Relaxed structures from a DFT study of Fe on Si's site in SiC (F-43m)

They can include metastable forms and reference structures, such as a clean host or a free molecule. Learned potentials proposed many of the starting structures, and made any amorphous part.

A periodic cell (C128FeSi127, net moment 4 μB), relaxed in HSE06:
256
Lattice="-8.6976 8.6976 8.6976 8.6976 -8.6976 8.6976 8.6976 8.6976 -8.6976" pbc="T T T"
C 7.566 7.568 -7.535
C 7.61 5.422 -5.421
C 5.42 7.611 -5.421
C 9.783 7.603 -5.429
C 7.601 9.784 -5.429
C 5.434 11.96 -5.435
Si 4.348 4.349 -4.349
Si 8.697 4.342 -4.342
Si 13.046 4.348 -4.348
Si 6.52 6.521 -4.347
Si 10.872 6.518 -4.343
Si 4.34 8.698 -4.342
Si 8.695 8.696 -4.347
Si 6.516 10.873 -4.344
Si 4.347 13.047 -4.348
C 3.261 3.262 -3.262
C 7.61 3.257 -3.256
C 11.956 3.262 -3.262
C 5.434 5.435 -3.259
C 9.783 5.433 -3.258
C 3.255 7.611 -3.256
C 7.608 7.609 -3.261
C 5.432 9.784 -3.258
C 3.261 11.958 -3.262
Si 8.697 2.172 -2.172
Si 13.044 2.178 -2.173
Si 6.523 4.348 -2.174
Si 10.871 4.348 -2.172
Si 4.347 6.524 -2.174
Si 8.696 6.523 -2.174
Si 2.171 8.698 -2.172
Si 6.522 8.697 -2.174
Si 4.347 10.872 -2.172
Si 2.177 13.045 -2.173
C 7.609 1.086 -1.086
C 11.958 1.087 -1.087
C 5.436 3.261 -1.088
C 9.784 3.261 -1.086
C 3.26 5.437 -1.087
C 7.609 5.436 -1.086
C 1.085 7.61 -1.086
C 5.435 7.61 -1.086
C 3.26 9.785 -1.086
C 1.086 11.96 -1.087
Si 8.697 0 0
Si 13.046 0.001 0.002
Si 2.184 2.184 -0.032
Si 6.523 2.174 0
Si 10.871 2.174 0.001
Si 15.206 2.185 -0.003
Si 8.697 4.349 0.001
Si 4.35 4.351 -0.005
Si 13.038 4.355 0.001
Si 2.173 6.524 0
Si 6.522 6.524 0
Si -0.001 8.698 0
Si 4.348 8.698 0.001
Si 8.696 8.697 0.001
Si 2.173 10.873 0.001
Si 0 13.048 0.002
Si 4.354 13.039 0.001
Si 2.184 15.207 -0.003
C 7.609 -1.086 1.086
C 11.958 -1.087 1.088
C 1.137 1.136 1.138
C 5.435 1.086 1.087
C 9.784 1.087 1.087
C 14.129 1.089 1.09
C 3.261 3.261 1.086
C 7.609 3.261 1.088
C 11.956 3.263 1.088
C 1.085 5.435 1.087
C 5.434 5.435 1.088
C 9.783 5.437 1.088
C -1.087 7.61 1.086
C 3.26 7.61 1.088
C 7.609 7.61 1.088
C 1.086 9.785 1.087
C 5.436 9.784 1.088
C -1.088 11.96 1.088
C 3.262 11.957 1.088
C 1.088 14.131 1.09
Si 8.697 -2.172 2.172
Si 13.044 -2.174 2.178
Si 2.184 -0.032 2.185
Si 6.523 0 2.174
Si 10.871 0 2.175
Si 15.206 -0.004 2.186
Si -0.033 2.184 2.185
Si 4.348 2.172 2.172
Si 8.697 2.174 2.174
Si 13.043 2.175 2.175
Si 2.171 4.349 2.172
Si 6.522 4.349 2.175
Si 10.87 4.349 2.175
Si -0.002 6.524 2.174
Si 4.348 6.523 2.175
Si 8.696 6.523 2.176
Si -2.173 8.698 2.172
Si 2.173 8.698 2.174
Si 6.522 8.697 2.176
Si -0.001 10.873 2.175
Si 4.348 10.871 2.175
Si -2.175 13.045 2.178
Si 2.174 13.044 2.175
Si -0.005 15.208 2.185
C 3.261 -3.263 3.263
C 7.61 -3.257 3.257
C 11.956 -3.262 3.263
C 5.436 -1.088 3.262
C 9.784 -1.086 3.261
C 3.261 1.086 3.262
C 7.609 1.087 3.262
C 11.956 1.088 3.264
C 1.085 3.261 3.262
C 5.433 3.26 3.261
C 9.783 3.261 3.261
C -1.089 5.437 3.262
C 3.259 5.434 3.261
C 7.608 5.436 3.263
C -3.258 7.611 3.257
C 1.086 7.61 3.262
C 5.435 7.609 3.263
C -1.087 9.785 3.261
C 3.259 9.784 3.261
C -3.263 11.958 3.263
C 1.087 11.957 3.263
Si 8.697 -4.342 4.342
Si 6.523 -2.175 4.349
Si 10.87 -2.173 4.349
Si 8.697 0 4.349
Si 2.171 2.171 4.35
Si 6.522 2.174 4.349
Si 10.87 2.175 4.35
Si 4.348 4.349 4.349
Si 8.696 4.348 4.348
Si -2.175 6.524 4.349
Si 2.173 6.523 4.349
Si -4.343 8.698 4.342
Si -0.001 8.698 4.349
Si 4.346 8.697 4.348
Si -2.174 10.872 4.349
Si 2.173 10.871 4.349
Si 4.35 -0.005 4.352
Si -0.006 4.351 4.352
Si 6.524 6.525 4.351
C 7.61 -5.422 5.422
C 5.434 -3.259 5.435
C 9.783 -3.259 5.434
C 3.26 -1.088 5.437
C 7.609 -1.087 5.436
C 1.085 1.086 5.436
C 5.434 1.087 5.436
C 9.783 1.088 5.437
C -1.089 3.261 5.437
C 3.259 3.26 5.434
C 7.608 3.262 5.437
C -3.26 5.435 5.435
C 1.086 5.435 5.436
C 5.435 5.436 5.437
C 9.787 5.432 5.432
C -5.422 7.611 5.422
C -1.088 7.61 5.436
C 3.261 7.609 5.436
C 7.611 7.613 5.44
C -3.26 9.784 5.434
C 1.087 9.784 5.437
C 5.43 9.788 5.432
Si 6.52 -4.348 6.521
Si 10.872 -4.344 6.518
Si 4.347 -2.175 6.525
Si 8.696 -2.174 6.523
Si 2.173 0 6.524
Si 6.523 0 6.524
Si -0.002 2.174 6.524
Si 4.348 2.174 6.524
Si 8.696 2.175 6.524
Si -2.176 4.348 6.525
Si 2.173 4.348 6.524
Si 6.524 4.351 6.525
Si -4.349 6.521 6.521
Si -0.001 6.523 6.524
Si 4.35 6.525 6.525
Si 8.702 6.524 6.524
Si -2.175 8.697 6.523
Si 2.174 8.697 6.524
Si 6.522 8.703 6.524
Si -4.345 10.873 6.518
C 7.566 -7.535 7.568
C 5.42 -5.422 7.611
C 9.783 -5.43 7.603
C 3.255 -3.257 7.611
C 7.608 -3.262 7.61
C 1.085 -1.086 7.611
C 5.435 -1.087 7.611
C -1.087 1.086 7.611
C 3.26 1.087 7.61
C 7.609 1.088 7.611
C -3.258 3.257 7.611
C 1.086 3.261 7.61
C 5.435 3.262 7.61
C -5.422 5.422 7.611
C -1.088 5.436 7.611
C 3.261 5.436 7.61
C 7.612 5.439 7.613
C -7.535 7.569 7.569
C -3.263 7.609 7.61
C 1.087 7.61 7.61
C 5.438 7.613 7.613
C -5.43 9.784 7.603
Si 8.695 -4.348 8.696
Si 2.171 -2.172 8.699
Si 6.522 -2.174 8.698
Si 4.348 0 8.698
Si -2.173 2.172 8.699
Si 2.173 2.174 8.698
Si 6.522 2.175 8.698
Si -0.001 4.349 8.698
Si 4.346 4.347 8.698
Si -2.175 6.523 8.698
Si 2.174 6.523 8.698
Si 6.522 6.524 8.703
Si -4.348 8.696 8.697
Fe 8.689 8.69 8.691
C 7.601 -5.43 9.784
C 5.432 -3.259 9.785
C 3.26 -1.086 9.785
C 1.086 1.087 9.785
C 5.436 1.088 9.784
C -1.087 3.261 9.785
C 3.26 3.261 9.784
C -3.26 5.433 9.785
C 1.087 5.437 9.784
C 5.43 5.431 9.788
C -5.43 7.602 9.784
Si 6.516 -4.344 10.873
Si 4.347 -2.173 10.872
Si 2.173 0 10.873
Si -0.001 2.174 10.873
Si 4.348 2.175 10.872
Si -2.174 4.348 10.872
Si 2.173 4.349 10.872
Si -4.345 6.517 10.874
C 3.261 -3.262 11.958
C 1.086 -1.087 11.96
C -1.088 1.087 11.96
C 3.262 1.088 11.958
C -3.263 3.262 11.958
C 1.087 3.263 11.958
Si 2.177 -2.174 13.046
Si 0 0.001 13.048
Si -2.175 2.177 13.045
Si 2.174 2.175 13.045
C 1.088 1.089 14.131
Si 2.185 -0.003 15.207
Si -0.005 2.185 15.208

A periodic cell (C128FeSi127, charge -1, net moment 5 μB), relaxed in HSE06:
256
Lattice="-8.6976 8.6976 8.6976 8.6976 -8.6976 8.6976 8.6976 8.6976 -8.6976" pbc="T T T"
C 7.609 7.61 -7.61
Si 8.698 6.524 -6.521
Si 6.523 8.698 -6.523
C 7.609 5.441 -5.431
C 5.435 7.611 -5.435
C 5.436 11.954 -5.431
Si 4.349 4.347 -4.349
Si 8.698 4.35 -4.348
Si 6.523 6.526 -4.346
Si 6.523 10.87 -4.346
Si 4.348 13.045 -4.348
C 7.609 3.261 -3.262
C 11.958 3.261 -3.261
C 5.435 5.436 -3.261
C 9.783 5.435 -3.261
C 3.26 7.61 -3.262
C 7.61 7.612 -3.26
C 5.435 9.783 -3.26
C 3.262 11.96 -3.261
Si 13.046 2.177 -2.174
Si 2.179 4.344 -2.175
Si 6.523 4.349 -2.174
Si 10.867 4.344 -2.173
Si 4.346 6.524 -2.174
Si 8.699 6.524 -2.174
Si 6.523 8.698 -2.174
Si 4.346 10.871 -2.174
Si 2.179 13.051 -2.173
C 3.261 1.087 -1.087
C 7.609 1.086 -1.086
C 11.959 1.087 -1.087
C 1.087 3.261 -1.087
C 5.436 3.261 -1.087
C 9.779 3.256 -1.088
C 3.262 5.435 -1.087
C 7.61 5.436 -1.087
C 11.944 5.421 -1.087
C 1.087 7.61 -1.086
C 5.435 7.612 -1.088
C 3.26 9.785 -1.086
C 1.102 11.974 -1.087
Si 4.349 0 0.003
Si 8.696 -0.001 0.003
Si 2.172 2.175 0
Si 6.522 2.174 0.003
Si 10.87 2.174 0.001
Si 8.696 4.347 0.001
Si 13.044 4.35 0.002
Si 4.348 4.35 0
Si 2.171 6.526 -0.002
Si 6.523 6.526 -0.002
Si 10.872 6.521 0.002
Si 0.001 8.709 0.002
Si 4.346 8.698 0
Si 2.173 10.874 0.002
Si 6.523 10.87 -0.002
Si 0.001 13.045 0.002
C 3.26 -1.087 1.087
C 7.61 -1.088 1.088
C 1.082 1.086 1.082
C 5.435 1.087 1.088
C 9.785 1.087 1.087
C 14.134 1.087 1.087
C -1.088 3.261 1.088
C 3.259 3.263 1.085
C 7.61 3.262 1.087
C 11.957 3.259 1.089
C 1.086 5.436 1.087
C 5.436 5.441 1.082
C 9.782 5.434 1.089
C -1.087 7.61 1.088
C 3.262 7.61 1.088
C 7.61 7.611 1.087
C 1.102 9.784 1.103
C 5.435 9.784 1.087
C -1.088 11.974 1.103
C 3.264 11.961 1.089
C 1.088 14.136 1.089
Si 4.351 -2.172 2.178
Si 8.699 -2.177 2.176
Si 13.046 -2.175 2.173
Si 2.169 0.001 2.17
Si 6.523 0 2.181
Si 10.876 -0.002 2.17
Si -0.001 2.175 2.173
Si 4.346 2.176 2.176
Si 8.694 2.172 2.178
Si 13.045 2.174 2.176
Si -2.176 4.344 2.18
Si 10.87 4.347 2.176
Si 2.172 4.35 2.173
Si 6.521 4.354 2.17
Si -0.003 6.526 2.172
Si 4.348 6.524 2.173
Si 8.696 6.523 2.176
Si 2.179 8.699 2.18
Si 6.523 8.698 2.175
Si 0.001 10.874 2.174
Si 4.349 10.872 2.176
Si 2.175 13.048 2.176
Si -2.174 13.051 2.18
C 9.799 -1.087 3.247
C 3.246 1.087 3.247
C 5.436 3.276 3.247
C 3.262 -3.261 3.263
C 1.086 -1.087 3.261
C 5.435 -1.088 3.261
C -1.088 1.087 3.262
C 7.611 1.088 3.261
C 11.96 1.087 3.261
C 1.084 3.263 3.26
C 9.784 3.261 3.263
C -1.088 5.435 3.263
C 3.259 5.439 3.26
C 7.61 5.437 3.261
C 11.957 5.434 3.265
C -3.263 7.61 3.261
C 1.087 7.61 3.263
C 5.436 7.61 3.262
C 9.779 7.611 3.267
C -1.087 9.785 3.261
C 3.266 9.784 3.267
C -3.262 11.96 3.263
C 1.088 11.961 3.265
Si 8.699 -4.348 4.347
Si 6.534 -2.177 4.347
Si 10.871 -2.177 4.347
Si 0.002 0 4.35
Si 4.346 0.011 4.347
Si 8.699 -0.011 4.347
Si 13.044 0 4.35
Si 2.175 2.176 4.347
Si 6.511 2.176 4.347
Si 4.346 4.348 4.347
Si -0.001 4.35 4.349
Si -2.175 6.524 4.347
Si 2.172 6.524 4.349
Si 6.522 6.521 4.35
Si 10.87 6.523 4.35
Si -0.001 8.698 4.347
Si -2.175 10.871 4.347
Si 2.175 10.872 4.35
Si 4.351 -4.346 4.352
Si 2.177 -2.172 4.352
Si 10.868 2.172 4.352
Si 8.694 4.346 4.352
Si 4.351 8.698 4.352
Si 8.695 8.697 4.352
C 7.61 -5.435 5.436
C 5.435 -3.262 5.436
C 9.799 -3.277 5.437
C 7.678 -1.156 5.368
C 3.26 -1.088 5.436
C 1.087 1.087 5.436
C 9.785 1.088 5.436
C 5.367 1.156 5.368
C -1.088 3.261 5.437
C 3.246 3.276 5.437
C 7.611 3.262 5.436
C -3.262 5.436 5.436
C 1.082 5.441 5.437
C 5.435 5.435 5.436
C 9.785 5.437 5.436
C -5.436 7.611 5.436
C -1.089 7.612 5.436
C 3.261 7.61 5.437
C 7.609 7.61 5.438
C -3.261 9.783 5.436
C 1.086 9.784 5.436
C 5.437 9.785 5.438
C -5.432 11.954 5.437
Si 8.696 -6.521 6.523
Si 6.523 -4.343 6.524
Si 4.346 -2.177 6.535
Si 8.699 -2.177 6.512
Si 2.18 0 6.524
Fe 6.523 0 6.524
Si 10.865 0 6.524
Si 0.002 2.174 6.523
Si 4.346 2.176 6.512
Si 8.699 2.176 6.535
Si -2.175 4.349 6.524
Si 6.523 4.342 6.524
Si 2.169 4.354 6.522
Si -4.347 6.525 6.524
Si -0.003 6.526 6.524
Si 4.349 6.521 6.523
Si 8.696 6.521 6.524
Si -6.524 8.698 6.524
Si -2.175 8.698 6.524
Si 2.174 8.698 6.524
Si 6.523 8.698 6.524
Si -4.347 10.87 6.524
Si -0.003 10.87 6.524
C 7.609 -7.61 7.61
C 5.435 -5.435 7.611
C 7.611 -3.262 7.612
C 1.087 -1.088 7.611
C -1.087 1.086 7.61
C 3.26 1.088 7.612
C -3.263 3.261 7.61
C 1.086 3.262 7.611
C 5.435 3.262 7.612
C -5.432 5.441 7.61
C -1.088 5.436 7.611
C 3.26 5.437 7.611
C 7.61 5.435 7.611
C -7.611 7.61 7.61
C -3.261 7.612 7.611
C 1.086 7.611 7.611
C 5.437 7.61 7.61
C 5.367 -1.156 7.679
C 7.678 1.156 7.679
Si 6.522 -6.521 8.697
Si 8.694 -4.346 8.695
Si 6.511 -2.177 8.7
Si 0.002 0 8.697
Si 4.346 -0.011 8.7
Si 2.177 2.172 8.695
Si 6.534 2.176 8.7
Si 0 4.347 8.697
Si 4.351 4.346 8.695
Si -4.349 4.35 8.699
Si -6.522 6.524 8.699
Si -2.175 6.524 8.7
Si 2.175 6.523 8.697
Si 6.523 6.521 8.697
Si 4.351 8.697 8.696
Si 8.695 8.698 8.696
C 5.436 -3.277 9.8
C 3.246 -1.087 9.8
C 1.086 1.087 9.786
C 5.435 1.088 9.786
C -1.088 3.256 9.78
C 3.262 3.261 9.785
C -3.262 5.435 9.784
C 1.088 5.434 9.783
C 5.435 5.437 9.786
C 3.266 7.611 9.78
Si 4.346 -2.177 10.872
Si 2.169 -0.002 10.877
Si 6.523 0 10.866
Si 0 2.174 10.871
Si 4.351 2.172 10.869
Si -2.174 4.344 10.868
Si 2.175 4.347 10.871
C -1.088 5.421 11.945
C -1.088 1.087 11.96
C 3.26 1.087 11.961
C -3.262 3.261 11.959
C 1.088 3.259 11.958
C 3.264 5.434 11.958
Si 4.349 0 13.045
Si -2.175 2.177 13.047
Si 2.175 2.174 13.046
C 1.086 1.087 14.135

A periodic cell (C128FeSi127, charge +1, net moment 1 μB), relaxed in DD-r2SCAN (15.3% exact exchange):
256
Lattice="-8.6886 8.6886 8.6886 8.6886 -8.6886 8.6886 8.6886 8.6886 -8.6886" pbc="T T T"
Si 8.712 6.512 -6.512
C 7.602 5.438 -5.438
Si 4.347 4.348 -4.347
Si 8.692 4.345 -4.345
Si 6.517 6.52 -4.344
C 3.26 3.26 -3.26
C 7.603 3.262 -3.262
C 11.947 3.257 -3.256
C 5.432 5.433 -3.261
C 9.775 5.43 -3.257
C 3.258 7.603 -3.259
C 7.602 7.604 -3.259
C 5.428 9.776 -3.257
C 3.255 11.95 -3.255
Si 4.355 2.179 -2.178
Si 8.689 2.173 -2.173
Si 13.029 2.17 -2.17
Si 6.519 4.348 -2.174
Si 10.86 4.343 -2.17
Si 2.177 4.352 -2.178
Si 4.346 6.519 -2.173
Si 8.689 6.517 -2.171
Si 2.171 8.689 -2.171
Si 6.515 8.69 -2.17
Si 4.342 10.862 -2.169
Si 2.171 13.033 -2.168
C 3.268 1.09 -1.09
C 7.603 1.087 -1.087
C 11.944 1.086 -1.085
C 16.274 1.084 -1.084
C 1.088 3.263 -1.088
C 5.434 3.261 -1.088
C 9.774 3.259 -1.086
C 14.118 3.255 -1.084
C 3.259 5.432 -1.087
C 7.603 5.432 -1.086
C 1.086 7.602 -1.086
C 5.43 7.603 -1.086
C 3.257 9.775 -1.085
C 1.085 11.948 -1.085
Fe -0.001 0 0
Si 4.353 0 0
Si 8.688 0 0
Si 13.023 0 0
Si 2.187 2.184 -0.026
Si 6.519 2.173 -0.001
Si 10.857 2.173 0.001
Si 15.189 2.184 0.026
Si -0.001 4.35 0
Si 4.348 4.347 -0.005
Si 8.688 4.345 0
Si 13.028 4.347 0.005
Si 2.172 6.518 -0.001
Si 6.516 6.517 -0.001
Si -0.001 8.689 0
Si 4.344 8.689 0
Si 2.172 10.859 0.001
Si -0.001 13.028 0
C 3.268 -1.09 1.091
C 7.603 -1.087 1.087
C 11.944 -1.086 1.086
C 16.274 -1.084 1.084
C 1.102 1.084 1.084
C 5.432 1.086 1.086
C 9.773 1.087 1.087
C 14.108 1.09 1.091
C -1.089 3.263 1.089
C 3.258 3.255 1.085
C 7.602 3.259 1.086
C 11.942 3.261 1.088
C 1.085 5.429 1.085
C 5.429 5.429 1.086
C 9.773 5.432 1.087
C -1.087 7.602 1.086
C 3.257 7.602 1.086
C 7.602 7.603 1.087
C 1.086 9.775 1.086
C 5.43 9.774 1.087
C -1.086 11.948 1.085
C 3.259 11.946 1.088
C 1.088 14.115 1.089
Si 4.355 -2.179 2.179
Si 8.689 -2.173 2.174
Si 13.029 -2.17 2.17
Si 2.187 -0.026 2.184
Si 6.519 -0.001 2.173
Si 10.857 0.001 2.173
Si 15.189 0.026 2.184
Si -0.025 2.176 2.177
Si 4.347 2.17 2.17
Si 8.687 2.173 2.174
Si 13.021 2.179 2.179
Si 2.171 4.344 2.169
Si 6.515 4.343 2.17
Si 10.857 4.348 2.174
Si -2.178 4.352 2.178
Si -0.001 6.518 2.172
Si 4.342 6.515 2.17
Si 8.687 6.517 2.171
Si -2.172 8.689 2.172
Si 2.171 8.688 2.172
Si 6.515 8.688 2.171
Si 0 10.859 2.172
Si 4.346 10.858 2.174
Si 2.177 13.025 2.178
C 3.26 -3.26 3.26
C 7.603 -3.262 3.262
C 11.947 -3.257 3.257
C 1.088 -1.089 3.263
C 5.434 -1.088 3.261
C 9.774 -1.086 3.259
C 14.118 -1.085 3.256
C -1.089 1.089 3.263
C 3.258 1.085 3.256
C 7.602 1.086 3.259
C 11.942 1.088 3.261
C -3.261 3.26 3.26
C 1.086 3.25 3.25
C 5.429 3.257 3.257
C 9.773 3.262 3.262
C -1.087 5.431 3.259
C 3.256 5.427 3.256
C 7.601 5.43 3.258
C -3.259 7.603 3.259
C 1.085 7.602 3.257
C 5.428 7.601 3.257
C -1.086 9.775 3.257
C 3.258 9.774 3.259
C -3.257 11.95 3.256
C 1.086 11.946 3.259
Si 4.347 -4.348 4.348
Si 8.692 -4.345 4.345
Si 6.519 -2.174 4.348
Si 10.86 -2.17 4.343
Si -0.001 0 4.35
Si 4.348 -0.005 4.347
Si 8.688 0 4.345
Si 13.028 0.005 4.347
Si 2.171 2.168 4.344
Si 6.515 2.17 4.343
Si 10.857 2.174 4.348
Si -4.348 4.348 4.348
Si -0.005 4.343 4.344
Si 4.341 4.341 4.341
Si 8.684 4.345 4.345
Si -2.173 6.518 4.346
Si 2.168 6.514 4.341
Si 6.51 6.511 4.337
Si -4.341 8.693 4.342
Si -0.001 8.689 4.344
Si 4.34 8.684 4.342
Si -2.169 10.863 4.341
Si 2.172 10.859 4.346
Si 6.517 10.857 4.345
Si 2.177 -2.178 4.352
Si -2.178 2.178 4.352
C 7.602 -5.438 5.439
C 5.432 -3.261 5.433
C 9.775 -3.257 5.43
C 3.259 -1.087 5.432
C 7.603 -1.087 5.432
C 1.085 1.085 5.43
C 5.429 1.086 5.43
C 9.773 1.086 5.432
C -1.087 3.259 5.431
C 3.256 3.256 5.428
C 7.601 3.257 5.43
C -3.26 5.432 5.432
C 1.085 5.427 5.427
C 5.427 5.428 5.429
C 9.774 5.438 5.439
C -5.431 7.604 5.433
C -1.086 7.603 5.43
C 3.254 7.601 5.428
C 7.599 7.6 5.426
C -3.255 9.776 5.428
C 1.085 9.775 5.43
C 5.43 9.773 5.433
Si 8.712 -6.512 6.512
Si 6.517 -4.344 6.52
Si 4.346 -2.173 6.519
Si 8.689 -2.171 6.517
Si 2.172 -0.001 6.518
Si 6.516 -0.001 6.517
Si -0.001 2.172 6.518
Si 4.342 2.17 6.515
Si 8.687 2.171 6.517
Si -2.173 4.346 6.519
Si 2.168 4.341 6.515
Si 6.51 4.337 6.511
Si -4.342 6.519 6.519
Si -0.001 6.515 6.515
Si 4.332 6.51 6.51
Si 8.664 6.512 6.512
Si -6.502 8.715 6.505
Si -2.17 8.69 6.516
Si 2.168 8.688 6.516
Si 6.501 8.663 6.505
C 3.258 -3.259 7.603
C 7.602 -3.259 7.604
C 1.086 -1.086 7.602
C 5.43 -1.086 7.603
C -1.087 1.086 7.602
C 3.257 1.086 7.602
C 7.602 1.086 7.603
C -3.259 3.259 7.603
C 1.085 3.257 7.602
C 5.428 3.257 7.602
C -5.431 5.433 7.604
C -1.086 5.43 7.603
C 3.254 5.428 7.601
C 7.599 5.426 7.6
C -7.586 7.605 7.605
C -3.257 7.603 7.603
C 1.085 7.601 7.602
C 5.419 7.598 7.598
Si 2.171 -2.172 8.69
Si 6.515 -2.171 8.69
Si -0.001 0 8.689
Si 4.344 0 8.689
Si -2.172 2.172 8.69
Si 2.171 2.172 8.688
Si 6.515 2.171 8.688
Si -4.341 4.342 8.694
Si -0.001 4.343 8.689
Si 4.34 4.342 8.684
Si -6.502 6.505 8.715
Si -2.17 6.515 8.69
Si 2.168 6.515 8.688
Si 6.501 6.505 8.663
C 5.428 -3.257 9.776
C 3.257 -1.086 9.775
C 1.086 1.086 9.775
C 5.43 1.086 9.774
C -1.086 3.257 9.775
C 3.258 3.259 9.775
C -3.255 5.428 9.777
C 1.085 5.43 9.775
C 5.43 5.433 9.773
Si 4.342 -2.17 10.862
Si 2.172 0.001 10.859
Si 0 2.172 10.86
Si 4.346 2.173 10.859
Si -2.169 4.341 10.863
Si 2.172 4.346 10.859
Si 6.517 4.344 10.857
C 1.085 -1.085 11.948
C -1.086 1.085 11.948
C 3.259 1.087 11.946
C 1.086 3.259 11.946
C 3.255 -3.256 11.95
C -3.257 3.256 11.95
Si 2.171 -2.168 13.033
Si -0.001 0 13.028
Si 2.177 2.178 13.025
C 1.088 1.088 14.115
